Relaxed structures from a DFT study of an O vacancy near the interface of amorphous HfO2 on amorphous In2O3

They can include metastable forms and reference structures, such as a clean host or a free molecule. Learned potentials proposed many of the starting structures, and made any amorphous part.

A periodic cell (Hf40In52O157), relaxed in r2SCAN:
249
Lattice="11 0 0 0 11 0 0 0 26.2338" pbc="T T T"
O 7.738 3.673 0.013
O 9.528 7.107 0.248
Hf 7.686 8.09 0.248
O 5.76 9.35 0.309
O 10.968 4.528 0.434
Hf 5.776 5.331 0.371
O 4.031 6.273 0.437
In 1.879 5.564 0.463
O 0.983 0.813 0.571
In 9.758 0.172 0.692
O 7.662 0.87 0.755
O 2.682 3.593 0.997
O 2.693 9.688 1.073
In 4.019 8.135 1.304
In 5.661 0.234 1.424
In 0.698 2.844 1.436
O 3.722 1.209 1.614
O 6.697 6.935 1.601
O 8.608 9.352 1.644
In 10.873 8.202 1.763
O 9.832 1.93 1.964
O 1.794 7.18 1.954
In 7.848 2.819 2.08
O 5.58 4.52 2.183
In 2.055 0.107 2.48
O 6.039 1.92 2.653
In 4.161 3.009 2.705
O 0.991 4.692 2.895
O 0.22 10.027 2.981
O 8.156 4.636 3.183
O 1.265 1.882 3.327
O 4.375 7.41 3.332
O 5.593 10.133 3.309
In 7.513 9.231 3.374
In 6.379 6.023 3.495
In 10.105 5.249 3.559
O 10.23 7.323 3.565
In 2.38 6.335 3.751
In 10.182 1.404 4.026
O 8.168 2.01 4.128
O 3.456 4.47 4.173
O 7.358 7.566 4.487
O 2.61 10.472 4.537
In 6.273 0.959 4.612
O 4.262 1.988 4.666
In 1.527 3.546 4.657
O 10.372 3.405 4.837
In 4.241 9.02 4.781
O 7.872 10.525 4.932
In 0.672 9.389 4.978
O 2.315 7.935 5.215
In 8.146 3.709 5.385
O 6.296 5.109 5.445
O 1.231 5.536 5.549
In 9.215 7.599 5.566
O 10.625 0.291 5.728
O 9.191 5.542 5.652
In 4.715 3.725 5.826
In 3.137 0.824 6.142
O 6.588 2.51 6.211
O 5.079 10.764 6.196
O 1.75 2.472 6.416
O 4.75 7.981 6.581
In 8.873 10.337 6.721
In 2.519 6.675 6.949
In 10.699 4.866 6.955
O 4.094 5.229 7.242
In 5.935 6.339 7.198
O 7.968 8.369 7.177
In 0.251 1.534 7.526
O 4.125 2.362 7.488
O 9.641 3.07 7.5
O 1.881 10.906 7.72
In 5.761 9.435 7.837
In 5.961 1.47 7.889
O 1.493 5.005 8.128
O 7.381 10.924 8.136
O 10.084 6.483 8.197
O 10.11 10.983 8.369
O 1.681 7.709 8.541
In 2.915 3.638 8.588
O 7.276 5.219 8.558
In 0.524 9.382 8.748
O 4.714 0.002 9.046
In 8.325 7.254 9.019
O 6.077 7.697 8.995
O 1.453 2.191 9.378
In 8.702 3.505 9.361
O 6.616 2.447 9.623
In 2.701 0.448 9.662
In 0.631 6.106 9.664
O 9.672 8.854 9.748
In 8.63 10.8 10.011
O 10.396 4.447 10.083
O 4.049 4.281 10.154
In 6.048 4.515 10.168
O 9.344 1.806 10.629
O 1.437 10.049 10.55
O 6.684 9.995 10.831
In 5.606 0.834 10.883
In 0.348 2.91 11.105
O 7.946 7.316 11.139
In 5.725 8.025 11.123
O 3.615 7.47 11.206
O 7.825 4.268 11.313
O 3.641 1.243 11.366
O 0.512 7.15 11.443
O 1.7 4.696 11.569
O 5.75 5.939 11.704
In 9.714 8.26 11.829
In 2.035 8.589 11.907
In 3.67 5.453 11.952
O 9.044 10.282 12.069
In 8.296 2.599 12.446
O 6.772 1.177 12.506
O 0.96 1.598 12.747
In 7.671 5.891 12.723
O 10.232 3.68 12.897
In 0.236 5.504 12.932
In 3.025 2.309 13.082
O 4.485 3.737 13.109
O 5.853 8.664 13.181
In 7.215 10.245 13.242
In 10.52 0.002 13.309
O 0.22 9.043 13.297
O 9.511 6.785 13.395
O 3.15 9.099 13.571
O 9.277 1.559 14.025
O 3.97 6.114 14.142
O 7.215 3.491 14.18
O 1.619 3.91 14.239
O 3.656 1.043 14.613
Hf 0.123 2.651 14.622
O 6.715 6.037 14.568
O 0.789 6.435 14.731
Hf 4.547 8.104 14.717
O 8.752 9.283 14.687
Hf 5.417 4.331 14.804
In 2.26 10.455 14.845
O 0.504 0.546 15.143
Hf 10.454 8.036 15.136
O 6.899 0.354 15.152
Hf 2.442 5.518 15.52
Hf 7.941 2.208 15.621
O 9.684 3.64 15.659
O 1.213 8.838 15.715
O 6.194 8.443 15.847
O 3.606 3.874 15.932
O 3.879 9.766 16.084
Hf 4.932 0.632 16.201
O 5.904 2.612 16.26
O 9.24 6.54 16.263
O 3.357 7.191 16.333
Hf 7.162 6.846 16.445
Hf 8.086 10.073 16.489
O 9.137 0.836 16.601
O 0.888 2.445 16.618
O 5.711 5.371 16.703
O 10.061 9.391 16.909
Hf 9.393 4.744 17.291
Hf 0.083 0.758 17.413
O 1.733 5.062 17.361
Hf 2.274 8.52 17.385
O 8.038 3.235 17.479
O 6.257 10.73 17.487
O 3.662 1.178 17.633
Hf 2.568 3.131 17.648
O 7.854 8.373 17.759
O 1.528 10.419 17.868
Hf 6.238 3.992 17.999
O 0.657 7.484 18.113
O 7.651 5.621 18.244
O 4.396 3.449 18.557
O 10.604 4.445 18.788
Hf 9.916 8.613 18.813
O 8.482 10.376 18.833
O 1.491 1.671 18.961
O 10.072 1.549 19.059
Hf 6.571 9.675 19.127
O 3.175 9.053 19.187
Hf 2.922 0.155 19.371
Hf 1.201 5.82 19.356
O 5.837 7.838 19.35
O 3.133 6.283 19.549
O 2.126 3.891 19.633
O 9.045 7.19 19.908
O 4.964 10.716 19.919
Hf 0.23 2.917 20.14
O 6.14 4.441 20.084
Hf 7.138 6.386 20.21
O 10.502 9.892 20.248
Hf 8.938 0.582 20.451
Hf 4.096 3.652 20.531
Hf 4.02 7.675 20.491
O 7.204 1.778 20.62
O 0.494 7.403 20.625
O 3.662 1.69 20.794
O 7.181 10.223 21.072
O 0.275 4.884 21.182
O 1.921 10.737 21.21
O 8.428 5.107 21.277
O 9.575 2.465 21.375
O 5.463 6.63 21.459
Hf 5.62 0.755 21.553
Hf 0.838 9.077 21.714
Hf 9.897 6.5 21.827
Hf 7.446 3.474 21.85
O 1.082 2.444 21.994
O 3.183 4.686 21.98
O 7.78 7.558 22.005
O 2.773 8.071 22.022
O 5.369 2.829 22.162
O 9.32 0.093 22.401
O 9.999 8.491 22.62
O 4.252 10.902 22.743
Hf 2.465 1.044 22.814
Hf 8.04 9.523 22.895
Hf 1.311 4.406 23.008
O 6.436 4.781 23.183
O 0.686 6.441 23.164
Hf 10.206 1.761 23.326
Hf 6.413 6.806 23.357
O 6.781 0.314 23.552
O 8.193 2.782 23.561
Hf 4.428 4.374 23.629
O 6.122 8.835 23.608
O 0.802 0.577 23.843
O 2.983 2.795 23.811
O 1.132 9.013 23.81
O 9.266 6.224 23.883
O 4.487 6.433 23.857
O 10.758 3.627 24.022
Hf 2.584 7.288 23.975
O 2.485 5.184 24.519
Hf 4.993 10.252 24.558
Hf 10.45 7.833 24.667
O 8.556 8.952 24.789
O 3.121 0.413 24.851
O 3.474 8.876 24.938
O 9.325 1.113 25.07
Hf 7.384 1.734 25.117
In 9.39 4.726 25.347
O 6.875 6.545 25.351
O 5.011 3.796 25.49
Hf 1.709 10.128 25.515
O 5.452 1.043 25.621
O 1.241 7.292 25.603
In 3.546 2.198 25.883
O 10.837 9.46 26.207

A periodic cell (Hf40In52O157, charge +1, net moment 1 μB), relaxed in r2SCAN:
249
Lattice="11 0 0 0 11 0 0 0 26.2338" pbc="T T T"
O 9.529 7.113 0.24
Hf 7.685 8.141 0.205
O 5.881 9.442 0.207
O 0.02 4.555 0.395
Hf 5.528 5.482 0.357
O 1.103 0.825 0.533
In 1.81 5.697 0.524
In 9.899 0.246 0.613
O 3.867 6.477 0.598
O 7.768 0.805 0.742
O 2.72 3.659 1.018
O 2.796 9.594 1.116
In 5.757 0.304 1.36
In 0.757 2.898 1.444
In 4.4 8.308 1.529
O 3.797 1.226 1.568
O 6.467 7.202 1.712
O 8.638 9.178 1.75
In 10.664 8.277 1.814
O 9.916 1.955 1.906
In 7.95 2.827 2.048
O 5.572 4.57 2.124
O 1.371 7.153 2.132
In 2.143 0.111 2.408
O 6.093 1.973 2.629
In 4.167 3.021 2.675
O 0.958 4.663 2.946
O 0.142 10.19 2.883
O 8.294 4.73 2.98
O 5.497 9.963 3.09
O 1.354 1.855 3.295
In 7.391 9.04 3.379
In 6.502 5.857 3.495
O 4.207 7.373 3.46
In 10.159 5.273 3.722
In 2.328 6.308 3.781
In 10.267 1.226 3.911
O 8.225 1.889 4.071
O 10.246 7.621 4.132
O 3.433 4.404 4.183
In 6.256 0.91 4.54
O 2.58 10.412 4.462
O 4.28 1.891 4.626
O 7.246 7.432 4.599
In 1.511 3.477 4.686
In 0.675 9.302 4.749
O 10.398 3.191 4.794
In 4.152 8.946 4.866
O 7.7 10.404 4.902
O 2.171 7.917 5.303
In 8.312 3.389 5.544
O 6.328 4.965 5.46
O 9.175 5.29 5.642
O 1.163 5.452 5.587
O 10.567 10.957 5.641
In 4.731 3.633 5.781
In 8.973 7.329 5.846
In 3.107 0.732 6.107
O 4.982 10.584 6.145
O 6.607 2.331 6.202
O 1.715 2.342 6.406
O 4.601 7.84 6.672
In 8.728 10.387 6.688
In 2.525 6.637 6.98
In 10.685 4.869 7.13
O 4.066 5.103 7.223
In 5.874 6.224 7.196
O 7.861 8.469 7.208
O 4.098 2.281 7.436
In 0.241 1.446 7.534
O 9.581 2.994 7.455
O 1.832 10.836 7.736
O 9.95 6.75 7.784
In 5.912 1.436 7.931
In 5.684 9.365 7.86
O 1.534 4.998 8.153
O 7.313 10.914 8.168
O 10.044 10.939 8.328
In 2.943 3.579 8.567
O 7.284 5.198 8.562
O 1.648 7.651 8.595
In 0.477 9.326 8.774
In 8.293 7.258 9.047
O 6.056 7.632 9.011
O 4.663 10.952 9.046
In 8.629 3.474 9.335
O 1.423 2.182 9.359
O 6.562 2.447 9.639
In 2.653 0.413 9.671
O 10.389 4.526 9.778
In 0.895 6.047 9.825
O 9.636 8.832 9.767
In 8.599 10.784 10.006
O 4.015 4.309 10.148
In 6.023 4.52 10.191
O 9.341 1.833 10.591
O 1.38 10.037 10.574
O 6.668 9.964 10.82
In 5.576 0.782 10.894
In 0.285 2.975 11.032
In 5.703 8.008 11.144
O 7.934 7.298 11.156
O 3.564 7.45 11.215
O 3.621 1.233 11.343
O 7.834 4.274 11.283
O 1.644 4.761 11.491
O 0.479 7.174 11.49
O 5.741 5.93 11.73
In 9.684 8.271 11.861
In 3.666 5.453 11.991
In 2.013 8.608 11.956
O 9.04 10.308 12.061
In 8.27 2.6 12.428
O 6.77 1.159 12.487
O 0.954 1.667 12.7
In 7.676 5.87 12.744
O 10.214 3.726 12.801
In 0.222 5.535 12.998
In 3.025 2.286 13.065
O 4.456 3.742 13.105
O 5.846 8.674 13.183
In 10.552 0.049 13.255
O 0.206 9.075 13.313
In 7.222 10.243 13.267
O 9.493 6.799 13.423
O 3.157 9.13 13.582
O 9.296 1.601 13.994
O 7.207 3.514 14.145
O 3.969 6.131 14.148
O 1.586 3.991 14.195
O 3.668 1.056 14.605
Hf 0.126 2.683 14.6
O 6.713 6.049 14.576
Hf 4.55 8.129 14.737
O 8.739 9.301 14.689
Hf 5.407 4.348 14.811
O 0.792 6.486 14.763
In 2.271 10.477 14.875
O 6.917 0.391 15.146
O 0.519 0.585 15.101
Hf 10.456 8.085 15.157
Hf 2.442 5.552 15.539
Hf 7.955 2.243 15.604
O 9.693 3.691 15.619
O 1.227 8.865 15.732
O 6.2 8.463 15.848
O 3.593 3.892 15.911
O 3.9 9.791 16.092
Hf 4.946 0.66 16.201
O 5.916 2.648 16.243
O 9.251 6.572 16.274
O 3.367 7.217 16.342
Hf 7.171 6.866 16.448
Hf 8.096 10.112 16.492
O 9.16 0.873 16.574
O 0.9 2.481 16.583
O 5.713 5.389 16.705
O 10.07 9.416 16.897
Hf 9.414 4.773 17.287
Hf 0.104 0.793 17.398
O 1.75 5.091 17.375
Hf 2.285 8.543 17.409
O 8.058 3.264 17.455
O 6.272 10.758 17.478
O 3.68 1.213 17.622
Hf 2.581 3.154 17.651
O 7.855 8.396 17.759
O 1.555 10.451 17.853
Hf 6.258 4.018 18.003
O 0.67 7.516 18.141
O 7.668 5.641 18.241
O 4.407 3.492 18.546
O 10.622 4.472 18.788
Hf 9.918 8.635 18.806
O 8.494 10.403 18.805
O 1.509 1.702 18.934
O 10.098 1.567 19.034
Hf 6.582 9.688 19.117
O 3.183 9.062 19.213
Hf 2.942 0.176 19.369
Hf 1.219 5.846 19.384
O 5.855 7.848 19.375
O 2.141 3.913 19.64
O 3.162 6.287 19.577
O 9.078 7.195 19.899
O 4.979 10.74 19.893
Hf 0.251 2.942 20.133
O 6.152 4.475 20.081
Hf 7.159 6.408 20.222
O 10.515 9.9 20.236
Hf 8.953 0.605 20.424
Hf 4.103 3.688 20.526
Hf 4.051 7.679 20.52
O 7.219 1.798 20.585
O 0.53 7.414 20.67
O 3.682 1.719 20.767
O 7.199 10.234 21.045
O 0.299 4.912 21.192
O 1.944 10.758 21.194
O 9.596 2.486 21.336
O 8.442 5.127 21.288
Hf 5.635 0.78 21.525
O 5.498 6.646 21.524
Hf 0.861 9.105 21.723
Hf 7.464 3.481 21.831
Hf 9.908 6.525 21.838
O 1.107 2.473 21.99
O 3.208 4.721 22
O 7.815 7.581 21.986
O 2.801 8.056 22.045
O 5.383 2.851 22.144
O 9.336 0.112 22.363
O 10.022 8.521 22.634
O 4.272 10.921 22.711
Hf 2.483 1.055 22.816
Hf 8.052 9.548 22.872
Hf 1.321 4.435 23.032
O 6.48 4.761 23.216
O 0.63 6.44 23.243
Hf 10.247 1.774 23.276
Hf 6.529 6.776 23.397
O 6.799 0.294 23.505
O 8.212 2.736 23.502
Hf 4.459 4.383 23.628
O 6.17 8.805 23.617
O 0.825 0.578 23.792
O 3.003 2.809 23.826
O 1.173 9.02 23.802
O 9.172 6.271 23.886
O 10.75 3.648 24.001
O 4.591 6.412 23.999
Hf 2.65 7.303 23.997
O 2.502 5.225 24.528
Hf 5.05 10.286 24.513
Hf 10.479 7.861 24.663
O 8.576 8.982 24.795
O 3.154 0.394 24.858
O 3.551 8.896 24.881
O 9.39 1.097 25.009
Hf 7.465 1.736 25.103
In 9.408 4.752 25.345
O 4.965 3.88 25.536
O 6.882 6.527 25.469
O 5.508 1.112 25.575
O 1.306 7.408 25.612
Hf 1.814 10.033 25.555
In 3.534 2.211 25.873
O 7.877 3.539 26.189
O 10.867 9.482 26.204

A periodic cell (Hf40In52O157, charge +2), relaxed in r2SCAN:
249
Lattice="11 0 0 0 11 0 0 0 26.2338" pbc="T T T"
O 9.521 7.099 0.244
Hf 7.665 8.113 0.183
O 5.874 9.43 0.187
Hf 5.472 5.49 0.341
In 1.777 5.574 0.436
O 1.12 0.778 0.547
O 10.946 4.489 0.476
In 9.87 0.218 0.561
O 3.786 6.447 0.637
O 7.76 0.756 0.689
O 2.659 3.598 1.056
O 2.705 9.475 1.169
In 5.78 0.287 1.349
In 0.714 2.798 1.523
In 4.42 8.298 1.515
O 3.809 1.179 1.583
O 6.404 7.185 1.661
In 10.704 8.302 1.679
O 8.644 9.176 1.705
O 9.899 1.806 1.95
In 7.999 2.873 2.025
O 5.524 4.552 2.107
O 1 6.755 2.278
In 2.172 0.058 2.436
O 6.145 1.958 2.606
In 4.179 2.977 2.673
O 8.281 4.898 2.723
O 0.19 10.069 2.848
O 5.497 9.885 3.046
O 0.671 4.29 3.119
In 10.144 5.601 3.274
O 1.302 1.699 3.389
In 6.457 5.859 3.448
O 4.176 7.314 3.435
In 7.445 9.09 3.361
In 2.372 6.168 3.805
In 10.214 0.935 3.936
O 8.327 2.059 4.018
O 10.101 7.644 4.122
O 3.369 4.302 4.155
In 6.356 1.013 4.54
O 7.163 7.469 4.531
O 2.617 10.37 4.504
O 4.375 1.897 4.642
In 0.71 9.11 4.673
In 1.395 3.337 4.789
In 4.193 8.924 4.823
O 7.838 10.543 4.789
O 2.2 7.823 5.234
O 9.424 5.12 5.35
O 10.555 2.322 5.513
O 6.297 5.084 5.469
O 1.277 5.387 5.613
O 10.525 10.495 5.607
In 8.566 3.264 5.685
In 4.768 3.672 5.77
In 8.819 7.118 5.758
In 3.205 0.737 6.13
O 5.057 10.571 6.098
O 6.749 2.365 6.213
O 1.98 2.482 6.578
O 4.537 7.873 6.686
In 8.733 10.287 6.683
In 2.552 6.665 6.989
In 10.761 4.999 7.103
O 7.777 8.429 7.097
O 4.059 5.127 7.207
In 5.831 6.274 7.24
O 4.278 2.332 7.439
In 0.256 1.596 7.459
O 9.6 3.264 7.649
O 9.771 6.731 7.629
O 1.853 10.931 7.715
In 5.639 9.43 7.853
In 6.049 1.504 7.968
O 1.548 5.056 8.207
O 7.343 10.894 8.152
O 10.055 0.076 8.263
In 2.956 3.575 8.481
O 1.517 7.696 8.494
O 7.237 5.282 8.615
In 0.493 9.461 8.729
O 4.672 0.023 9.032
In 8.253 7.342 9.012
O 6.024 7.716 8.996
O 1.414 2.25 9.366
In 8.683 3.683 9.473
In 2.66 0.5 9.672
O 6.603 2.481 9.707
O 9.632 8.907 9.666
In 1.036 6.097 9.898
O 10.423 4.704 10.004
In 8.629 10.891 9.987
O 3.973 4.363 10.107
In 5.979 4.522 10.219
O 1.404 10.089 10.54
O 9.354 1.927 10.617
O 6.669 10.025 10.814
In 5.572 0.834 10.92
In 0.314 3.017 11.069
O 7.943 7.376 11.114
In 5.669 8.082 11.118
O 3.525 7.489 11.152
O 3.619 1.287 11.359
O 7.79 4.337 11.352
O 0.502 7.245 11.493
O 1.686 4.813 11.571
O 5.727 6.01 11.693
In 9.707 8.327 11.799
In 3.68 5.502 12.011
In 2.022 8.68 11.956
O 9.068 10.351 12.012
O 6.79 1.189 12.499
In 8.275 2.647 12.469
O 0.956 1.683 12.713
In 7.643 5.992 12.728
O 10.225 3.749 12.849
In 0.193 5.577 12.983
In 3.023 2.341 13.1
O 4.495 3.77 13.087
O 5.866 8.682 13.165
In 7.237 10.267 13.246
In 10.534 0.066 13.288
O 0.226 9.114 13.298
O 9.487 6.869 13.388
O 3.189 9.16 13.571
O 9.299 1.616 14.014
O 3.953 6.163 14.134
O 7.21 3.501 14.191
O 1.621 3.975 14.207
O 3.676 1.074 14.609
Hf 0.135 2.701 14.611
O 6.693 6.058 14.564
O 8.767 9.361 14.645
Hf 4.565 8.148 14.738
Hf 5.426 4.34 14.819
O 0.775 6.474 14.767
In 2.281 10.491 14.874
O 6.917 0.392 15.149
O 0.529 0.599 15.12
Hf 10.456 8.098 15.135
Hf 2.448 5.555 15.532
Hf 7.964 2.232 15.636
O 9.696 3.686 15.644
O 1.235 8.865 15.714
O 6.243 8.479 15.82
O 3.609 3.899 15.909
O 3.913 9.791 16.086
Hf 4.955 0.665 16.203
O 5.923 2.639 16.274
O 9.231 6.566 16.254
O 3.383 7.223 16.339
Hf 7.172 6.86 16.452
Hf 8.088 10.095 16.479
O 9.167 0.847 16.584
O 0.906 2.498 16.597
O 5.727 5.38 16.706
O 10.05 9.358 16.873
Hf 9.414 4.776 17.297
Hf 0.117 0.805 17.394
O 1.775 5.099 17.38
Hf 2.281 8.538 17.4
O 8.071 3.257 17.485
O 6.276 10.751 17.479
O 3.678 1.208 17.623
Hf 2.593 3.154 17.65
O 7.838 8.382 17.768
O 1.55 10.444 17.844
Hf 6.264 4.009 18.011
O 0.677 7.507 18.145
O 7.668 5.638 18.25
O 4.412 3.486 18.554
O 10.634 4.47 18.79
Hf 9.912 8.621 18.798
O 8.502 10.382 18.801
O 1.511 1.693 18.936
O 10.098 1.558 19.032
Hf 6.582 9.673 19.111
O 3.171 9.04 19.214
Hf 2.939 0.164 19.361
Hf 1.233 5.837 19.381
O 5.85 7.836 19.393
O 2.142 3.901 19.645
O 3.179 6.253 19.61
O 9.088 7.178 19.901
O 4.972 10.724 19.885
Hf 0.249 2.931 20.126
O 6.153 4.464 20.092
Hf 7.158 6.396 20.225
O 10.521 9.877 20.234
Hf 8.954 0.588 20.415
Hf 4.1 3.687 20.528
Hf 4.05 7.67 20.531
O 7.217 1.78 20.584
O 0.549 7.391 20.682
O 3.682 1.709 20.765
O 7.194 10.217 21.039
O 0.298 4.894 21.201
O 1.948 10.738 21.191
O 9.598 2.47 21.332
O 8.443 5.11 21.287
Hf 5.627 0.766 21.511
O 5.49 6.624 21.54
Hf 0.864 9.086 21.723
Hf 7.464 3.464 21.826
Hf 9.913 6.501 21.826
O 1.105 2.453 21.988
O 3.208 4.703 22.026
O 7.814 7.559 21.988
O 5.38 2.833 22.149
O 2.812 8.033 22.075
O 9.334 0.089 22.354
O 10.025 8.498 22.628
O 4.269 10.904 22.707
Hf 2.484 1.035 22.804
Hf 8.046 9.525 22.858
Hf 1.32 4.408 23.024
O 6.478 4.733 23.226
Hf 10.251 1.751 23.259
O 0.635 6.418 23.259
Hf 6.521 6.752 23.394
O 6.797 0.267 23.503
O 8.223 2.724 23.495
Hf 4.467 4.339 23.634
O 6.156 8.779 23.611
O 0.83 0.539 23.78
O 2.998 2.781 23.834
O 1.176 8.974 23.818
O 9.178 6.234 23.884
O 10.769 3.614 24.021
O 4.586 6.37 24.047
Hf 2.644 7.279 24.018
Hf 5.048 10.268 24.504
O 2.477 5.192 24.552
Hf 10.468 7.822 24.64
O 8.562 8.936 24.776
O 3.154 0.364 24.862
O 3.542 8.869 24.915
O 9.387 1.073 24.977
Hf 7.453 1.702 25.078
In 9.399 4.696 25.325
O 6.878 6.489 25.462
Hf 1.814 10.018 25.547
O 5.49 1.099 25.567
O 4.926 3.856 25.56
O 1.272 7.369 25.669
In 3.506 2.179 25.883
O 10.847 9.482 26.137
O 7.885 3.486 26.172

A periodic cell (Hf40In52O157, charge +1, net moment 1 μB), relaxed in r2SCAN:
249
Lattice="11 0 0 0 11 0 0 0 26.2338" pbc="T T T"
O 9.522 7.087 0.232
Hf 7.663 8.103 0.184
O 5.876 9.42 0.166
Hf 5.474 5.489 0.344
In 1.779 5.574 0.446
O 1.116 0.771 0.539
O 10.954 4.48 0.456
In 9.869 0.209 0.564
O 3.79 6.449 0.626
O 7.757 0.721 0.663
O 2.656 3.592 1.05
O 2.711 9.474 1.161
In 5.781 0.276 1.345
In 0.705 2.795 1.522
In 4.425 8.296 1.525
O 3.808 1.173 1.578
O 6.397 7.169 1.639
In 10.697 8.294 1.7
O 8.639 9.162 1.698
O 9.881 1.807 1.942
In 7.992 2.902 2.031
O 5.529 4.543 2.102
O 1.017 6.749 2.263
In 2.168 0.055 2.436
O 6.152 1.948 2.588
In 4.18 2.971 2.672
O 8.273 4.928 2.699
O 0.188 10.072 2.841
O 5.493 9.857 3.013
O 0.645 4.282 3.111
In 10.135 5.606 3.286
O 1.295 1.701 3.379
In 6.443 5.87 3.45
O 4.196 7.298 3.439
In 7.454 9.107 3.37
In 2.375 6.179 3.81
In 10.196 0.959 3.942
O 8.318 2.11 4.021
O 3.363 4.302 4.146
O 10.107 7.661 4.098
In 6.371 1.041 4.547
O 7.162 7.482 4.528
O 2.627 10.374 4.492
O 4.385 1.904 4.635
In 0.714 9.135 4.686
In 1.394 3.343 4.781
In 4.201 8.922 4.822
O 7.866 10.576 4.771
O 2.206 7.834 5.233
O 9.416 5.147 5.348
O 10.548 2.356 5.509
O 6.303 5.075 5.458
O 1.282 5.396 5.605
O 10.537 10.538 5.608
In 8.555 3.294 5.704
In 4.762 3.677 5.772
In 8.829 7.15 5.757
In 3.213 0.737 6.127
O 5.072 10.575 6.085
O 6.752 2.373 6.229
O 1.985 2.483 6.566
O 4.543 7.875 6.687
In 8.74 10.303 6.688
In 2.562 6.677 6.993
In 10.765 5.015 7.091
O 7.773 8.448 7.096
O 4.068 5.131 7.213
In 5.847 6.277 7.228
In 0.258 1.603 7.448
O 4.279 2.331 7.442
O 9.781 6.75 7.633
O 9.61 3.283 7.659
O 1.861 10.933 7.712
In 5.645 9.434 7.848
In 6.053 1.511 7.982
O 1.547 5.058 8.206
O 7.349 10.901 8.17
O 10.063 0.088 8.272
In 2.958 3.578 8.481
O 1.538 7.701 8.512
O 7.249 5.283 8.621
In 0.495 9.462 8.719
O 4.678 0.023 9.044
In 8.252 7.353 9.011
O 6.028 7.725 9.005
O 1.419 2.255 9.37
In 8.692 3.701 9.481
In 2.663 0.501 9.669
O 6.599 2.486 9.726
O 9.633 8.915 9.673
In 1.04 6.1 9.898
O 10.425 4.718 10.043
In 8.638 10.902 9.988
O 3.973 4.361 10.116
In 5.982 4.533 10.213
O 1.395 10.097 10.543
O 9.358 1.939 10.631
In 5.572 0.847 10.927
O 6.667 10.033 10.858
In 0.319 3.018 11.071
O 7.941 7.387 11.123
In 5.666 8.088 11.12
O 3.527 7.491 11.162
O 3.613 1.277 11.374
O 7.791 4.346 11.367
O 0.506 7.248 11.501
O 1.69 4.814 11.583
O 5.726 6.013 11.698
In 9.71 8.332 11.795
In 2.024 8.687 11.947
In 3.683 5.501 12.01
O 9.07 10.357 12.018
O 6.781 1.204 12.519
In 8.274 2.652 12.473
O 0.956 1.683 12.722
In 7.641 6.004 12.729
O 10.23 3.748 12.867
In 0.188 5.581 12.976
In 3.025 2.34 13.102
O 4.497 3.768 13.098
O 5.864 8.671 13.181
In 7.23 10.267 13.229
In 10.541 0.076 13.276
O 0.222 9.119 13.307
O 9.488 6.875 13.394
O 3.184 9.154 13.576
O 9.296 1.614 14.02
O 3.954 6.157 14.142
O 7.213 3.505 14.206
O 1.628 3.966 14.217
O 3.671 1.071 14.617
Hf 0.135 2.701 14.613
O 6.693 6.059 14.571
Hf 4.562 8.141 14.738
O 8.749 9.343 14.652
Hf 5.426 4.341 14.822
O 0.771 6.466 14.77
In 2.274 10.486 14.872
O 0.525 0.596 15.125
Hf 10.452 8.095 15.129
O 6.913 0.386 15.153
Hf 2.445 5.549 15.531
Hf 7.962 2.226 15.637
O 9.697 3.681 15.653
O 1.232 8.859 15.716
O 6.228 8.472 15.839
O 3.61 3.896 15.919
O 3.904 9.787 16.09
Hf 4.953 0.659 16.203
O 5.92 2.632 16.28
O 9.23 6.561 16.259
O 3.379 7.215 16.344
Hf 7.169 6.856 16.455
Hf 8.085 10.09 16.476
O 9.164 0.841 16.587
O 0.907 2.492 16.602
O 5.725 5.377 16.712
O 10.05 9.359 16.872
Hf 9.412 4.772 17.298
Hf 0.115 0.798 17.391
O 1.77 5.093 17.38
Hf 2.28 8.534 17.397
O 8.069 3.251 17.488
O 6.272 10.746 17.482
O 3.678 1.203 17.627
Hf 2.592 3.15 17.65
O 7.842 8.378 17.769
O 1.547 10.439 17.848
Hf 6.262 4.002 18.012
O 0.674 7.503 18.146
O 7.665 5.633 18.252
O 4.412 3.478 18.557
O 10.632 4.466 18.791
Hf 9.91 8.617 18.794
O 8.5 10.379 18.801
O 1.511 1.687 18.939
O 10.098 1.553 19.031
Hf 6.582 9.668 19.11
O 3.171 9.037 19.212
Hf 2.938 0.159 19.361
Hf 1.231 5.833 19.38
O 5.85 7.83 19.386
O 2.143 3.897 19.644
O 3.176 6.254 19.604
O 9.088 7.173 19.898
O 4.971 10.714 19.89
Hf 0.25 2.925 20.124
O 6.152 4.457 20.093
Hf 7.157 6.39 20.225
O 10.519 9.872 20.232
Hf 8.954 0.583 20.413
Hf 4.101 3.675 20.53
Hf 4.05 7.667 20.528
O 7.215 1.774 20.58
O 0.549 7.386 20.681
O 3.681 1.701 20.765
O 7.195 10.21 21.036
O 0.298 4.889 21.197
O 1.945 10.732 21.189
O 9.596 2.465 21.327
O 8.444 5.103 21.281
Hf 5.629 0.756 21.516
O 5.489 6.621 21.533
Hf 0.863 9.081 21.723
Hf 7.463 3.457 21.823
Hf 9.912 6.495 21.826
O 1.106 2.45 21.983
O 3.208 4.697 22.02
O 7.814 7.552 21.983
O 5.38 2.822 22.149
O 2.81 8.029 22.069
O 9.332 0.084 22.351
O 10.024 8.493 22.625
O 4.265 10.897 22.704
Hf 2.482 1.029 22.805
Hf 8.045 9.519 22.857
Hf 1.32 4.403 23.023
O 6.474 4.729 23.214
Hf 10.248 1.748 23.258
O 0.635 6.413 23.254
Hf 6.52 6.749 23.392
O 6.794 0.26 23.494
O 8.217 2.712 23.488
Hf 4.465 4.336 23.635
O 6.151 8.775 23.594
O 0.824 0.536 23.772
O 2.995 2.776 23.831
O 1.174 8.972 23.814
O 9.178 6.228 23.875
O 10.761 3.615 24.008
O 4.585 6.367 24.036
Hf 2.643 7.274 24.016
O 2.48 5.187 24.546
Hf 5.045 10.259 24.505
Hf 10.468 7.817 24.642
O 8.556 8.926 24.769
O 3.148 0.358 24.858
O 3.541 8.865 24.904
O 9.393 1.074 24.976
Hf 7.452 1.694 25.081
In 9.396 4.701 25.33
O 6.882 6.477 25.449
O 5.486 1.094 25.559
O 4.926 3.853 25.554
Hf 1.812 10.008 25.554
O 1.277 7.363 25.659
In 3.504 2.173 25.885
O 10.844 9.468 26.137
O 7.883 3.478 26.166
